Relaxed structures from a DFT study of interstitial O in amorphous In-Ga-Zn oxide (In:Ga:Zn = 3:1:2)

They can include metastable forms and reference structures, such as a clean host or a free molecule. Learned potentials proposed many of the starting structures, and made any amorphous part.

A periodic cell (Ga12In36O97Zn24, charge -2), relaxed in r2SCAN:
169
Lattice="13.0442 0 0 0 13.0442 0 0 0 13.0442" pbc="T T T"
O 5.974 1.482 0.065
O 11.691 9.953 0.124
O 8.905 9.679 0.241
O 8.883 1.704 0.634
O 1.108 7.784 0.693
In 2.193 11.368 0.717
O 0.872 1.904 0.818
In 7.504 0.173 0.884
Ga 12.184 1.395 0.869
O 9.566 4.245 1.043
O 8.269 6.916 1.018
In 10.296 11.273 1.132
O 6.318 4.415 1.289
O 3.644 5.595 1.253
O 11.86 12.703 1.286
Ga 7.954 8.648 1.41
O 6.105 8.914 1.408
O 3.498 2.389 1.48
O 4.283 11.127 1.51
In 4.404 0.43 1.647
Zn 5.272 6.978 1.662
In 12.725 8.985 1.788
In 10.054 6.099 1.867
Ga 9.431 2.719 2.091
Zn 4.433 3.974 2.092
O 8.657 12.033 2.134
In 2.18 6.848 2.209
O 11.28 2.358 2.284
O 0.985 10.579 2.288
O 2.443 12.829 2.278
O 6.182 0.283 2.623
O 11.145 7.751 2.558
In 1.876 1.803 2.763
O 11.292 10.427 2.83
O 3.807 8.021 2.854
In 4.759 9.843 2.973
O 8.478 9.127 3.104
O 11.549 5.157 3.229
In 12.649 12.011 3.189
O 8.163 2.764 3.374
In 7.173 4.696 3.4
Ga 12.144 3.462 3.514
O 0.952 3.59 3.452
O 5.917 6.529 3.498
O 0.796 7.944 3.467
O 5.391 3.516 3.721
O 8.74 6.08 3.668
O 0.39 0.793 3.791
O 2.788 5.64 3.889
In 7.876 11.388 3.888
Zn 10.278 9.25 3.985
Zn 2.956 12.284 4.061
In 6.474 1.642 4.201
In 12.231 6.837 4.226
O 3.498 1.058 4.263
In 7.139 8.033 4.305
O 6.27 10.146 4.318
Zn 1.779 9.323 4.515
O 3.42 10.503 4.467
Ga 1.712 4.522 4.857
In 4.077 6.983 4.871
O 11.409 12.541 4.85
O 7.58 0.046 5.039
O 11.859 3.02 5.29
O 9.188 10.519 5.345
O 11.44 8.423 5.373
Zn 4.752 3.97 5.485
Zn 8.88 5.82 5.611
O 0.887 10.738 5.645
In 12.499 1.084 5.672
O 7.457 4.498 5.673
O 0.374 5.581 5.714
O 2.565 8.103 5.849
O 2.81 3.554 5.936
O 5.443 8.252 5.879
O 5.54 2.187 6.107
O 8.063 7.665 6.082
In 3.322 1.508 6.257
In 4.555 10.152 6.282
O 4.825 5.653 6.445
Zn 12.605 9.665 6.547
In 10.319 12.036 6.468
O 1.269 0.631 6.613
Zn 12.026 4.41 6.611
O 10.496 5.728 6.712
O 3.539 12.096 6.688
Zn 1.284 7.059 6.831
Zn 7.194 12.659 6.836
Ga 1.662 11.869 6.871
In 8.199 9.657 7.032
Zn 10.997 7.568 7.144
In 7.113 3.176 7.237
O 6.347 10.99 7.178
O 11.116 0.788 7.356
In 6.347 6.979 7.416
O 7.887 1.201 7.655
O 12.852 8.059 7.666
O 11.859 11.072 7.711
O 9.043 11.466 8.009
Zn 10.083 2.163 8.061
Zn 3.946 5.335 8.139
O 9.784 8.664 8.112
O 3.561 1.454 8.333
O 8.091 6.101 8.333
O 4.051 9.676 8.309
O 11.472 3.834 8.403
Ga 9.881 5.1 8.419
O 2.239 6.444 8.392
O 8.844 3.559 8.473
O 7.121 8.682 8.623
Zn 3.63 12.606 8.589
O 5.984 4.084 8.779
O 1.566 11.787 8.752
Zn 12.608 12.603 8.803
Zn 3.292 8.019 8.92
O 4.967 6.887 9.132
O 3.06 4 9.204
In 5.828 10.333 9.24
In 10.492 10.352 9.224
O 0.052 1.276 9.43
In 1.917 2.119 9.497
Ga 8.653 7.653 9.451
In 7.827 0.595 9.604
Zn 0.075 8.14 9.584
O 10.266 6.466 9.66
Zn 7.341 4.95 9.877
In 4.715 2.947 9.969
O 7.201 11.755 10.023
In 1.654 5.352 10.14
O 1.864 8.745 10.188
O 4.27 11.731 10.158
O 6.072 1.402 10.268
In 12.069 2.836 10.289
O 9.517 1.48 10.422
O 11.376 12.041 10.402
O 12.976 6.433 10.538
O 11.859 9.303 10.507
In 2.397 10.733 10.491
O 9.118 9.269 10.592
O 0.892 3.531 10.751
O 7.659 6.695 10.843
Zn 5.857 7.488 10.78
O 3.29 1.7 11.033
Ga 11.322 5.946 11.117
O 10.833 4.187 11.187
O 6.081 9.414 11.202
Ga 10.467 0.224 11.437
In 5.003 0.173 11.542
O 2.835 6.351 11.524
Zn 12.514 10.828 11.604
In 7.911 10.69 11.654
O 7.602 4.026 11.76
O 4.814 3.976 11.875
O 1.133 11.59 11.918
Zn 2.059 8.068 12.089
In 10.457 8.641 12.102
O 11.404 1.645 12.213
In 9.449 3.112 12.226
O 3.124 9.77 12.409
O 9.307 12.218 12.396
Ga 4.126 5.558 12.493
Zn 7.422 5.915 12.695
O 10.816 6.739 12.686
O 5.527 6.763 12.658
O 6.382 11.818 12.716
Zn 2.446 1.748 12.766
Ga 6.241 3.285 12.878
In 5.106 10.067 12.926
O 3.448 12.965 12.887

A periodic cell (Ga12In36O97Zn24, charge -2), relaxed in HSE06:
169
Lattice="13.0442 0 0 0 13.0442 0 0 0 13.0442" pbc="T T T"
O 5.979 1.49 0.05
O 11.669 9.944 0.124
O 8.887 9.669 0.23
O 8.869 1.709 0.633
O 1.131 7.798 0.713
In 2.212 11.371 0.713
O 0.859 1.88 0.824
In 7.489 0.185 0.893
Ga 12.166 1.4 0.863
O 9.583 4.245 1.032
O 8.287 6.913 1.02
In 10.264 11.26 1.121
O 6.313 4.406 1.303
O 3.662 5.618 1.267
O 11.798 12.715 1.27
Ga 7.956 8.638 1.413
O 6.106 8.911 1.405
O 3.484 2.385 1.496
O 4.298 11.125 1.511
In 4.398 0.441 1.65
Zn 5.289 6.973 1.675
In 12.725 8.99 1.777
In 10.06 6.088 1.882
Ga 9.428 2.726 2.081
Zn 4.432 3.969 2.095
O 8.615 12.004 2.119
In 2.199 6.875 2.222
O 0.943 10.616 2.222
O 11.275 2.372 2.273
O 2.468 12.818 2.285
O 11.169 7.738 2.543
O 6.167 0.336 2.615
In 1.863 1.78 2.765
O 11.268 10.424 2.804
O 3.824 8.024 2.883
In 4.753 9.846 2.973
O 8.479 9.09 3.11
In 12.613 12.013 3.136
O 11.598 5.167 3.211
O 8.163 2.764 3.364
In 7.174 4.693 3.406
Ga 12.16 3.463 3.497
O 0.968 3.571 3.455
O 5.943 6.543 3.516
O 0.808 7.97 3.467
O 0.343 0.788 3.74
O 5.399 3.525 3.727
O 8.773 6.007 3.658
O 2.782 5.66 3.891
In 7.889 11.394 3.898
Zn 10.285 9.241 3.979
Zn 2.951 12.279 4.079
In 6.49 1.664 4.204
In 12.255 6.847 4.205
O 3.44 1.063 4.287
In 7.109 8.076 4.321
O 6.278 10.159 4.286
O 3.438 10.497 4.483
Zn 1.807 9.289 4.58
Ga 1.715 4.525 4.846
In 4.086 6.976 4.886
O 11.459 12.465 4.864
O 7.568 0.05 5.025
O 11.873 3 5.264
O 9.183 10.524 5.344
O 11.45 8.406 5.366
Zn 4.758 3.972 5.494
In 12.491 1.058 5.638
Zn 8.853 5.812 5.609
O 7.454 4.461 5.674
O 0.37 5.571 5.703
O 0.925 10.69 5.701
O 2.812 3.572 5.936
O 2.572 8.047 5.877
O 5.434 8.272 5.877
O 5.536 2.184 6.101
O 8.047 7.674 6.071
In 3.29 1.529 6.261
In 4.572 10.173 6.297
O 4.842 5.665 6.457
In 10.35 12.014 6.477
O 1.255 0.603 6.572
Zn 12.001 4.397 6.579
Zn 12.608 9.655 6.573
O 10.48 5.717 6.705
O 3.544 12.09 6.703
Zn 7.207 12.665 6.827
Zn 1.271 7.021 6.855
Ga 1.673 11.863 6.885
In 8.219 9.656 7.037
Zn 10.999 7.554 7.136
In 7.087 3.173 7.247
O 6.366 10.989 7.173
O 11.073 0.803 7.277
In 6.342 7.01 7.421
O 7.858 1.202 7.681
O 12.848 8.044 7.678
O 11.872 11.074 7.736
Zn 10.062 2.176 7.994
O 9.07 11.435 7.996
O 9.792 8.657 8.112
Zn 3.958 5.35 8.161
O 3.509 1.464 8.323
O 8.075 6.109 8.319
O 4.084 9.684 8.312
O 11.446 3.815 8.38
Ga 9.869 5.091 8.402
O 2.245 6.444 8.418
O 8.826 3.561 8.455
O 7.132 8.695 8.617
Zn 3.623 12.624 8.598
O 5.978 4.062 8.8
O 1.578 11.787 8.768
Zn 3.297 8.032 8.914
Zn 12.656 12.576 8.863
O 4.979 6.905 9.132
O 3.067 4.011 9.23
In 5.848 10.349 9.238
In 10.499 10.346 9.227
O 0.046 1.299 9.398
Ga 8.659 7.65 9.436
In 1.908 2.141 9.511
In 7.796 0.626 9.628
O 10.255 6.444 9.646
Zn 0.082 8.143 9.598
Zn 7.341 4.957 9.867
In 4.701 2.96 10.004
O 7.223 11.764 10.01
In 1.66 5.364 10.158
O 1.878 8.759 10.198
O 4.271 11.741 10.162
O 6.023 1.389 10.257
In 12.058 2.845 10.26
O 11.376 12.047 10.416
O 9.474 1.473 10.462
O 12.97 6.423 10.527
O 11.857 9.31 10.509
In 2.417 10.735 10.505
O 9.124 9.277 10.587
O 0.867 3.549 10.719
O 7.667 6.699 10.828
Zn 5.876 7.508 10.784
O 3.269 1.71 11.039
Ga 11.316 5.939 11.102
O 10.832 4.178 11.179
O 6.088 9.437 11.2
Ga 10.455 0.225 11.445
In 4.993 0.174 11.553
O 2.831 6.34 11.551
In 7.917 10.7 11.645
Zn 12.505 10.831 11.625
O 7.61 4.028 11.771
O 4.816 3.979 11.896
O 1.146 11.56 11.922
Zn 2.086 8.077 12.103
In 10.45 8.644 12.093
O 11.399 1.647 12.203
In 9.453 3.112 12.226
O 3.157 9.78 12.415
O 9.309 12.204 12.395
Ga 4.138 5.566 12.51
Zn 7.446 5.929 12.68
O 10.809 6.749 12.654
O 5.542 6.758 12.651
O 6.385 11.832 12.704
Zn 2.443 1.752 12.783
Ga 6.253 3.293 12.886
In 5.13 10.079 12.933
O 3.455 12.973 12.897
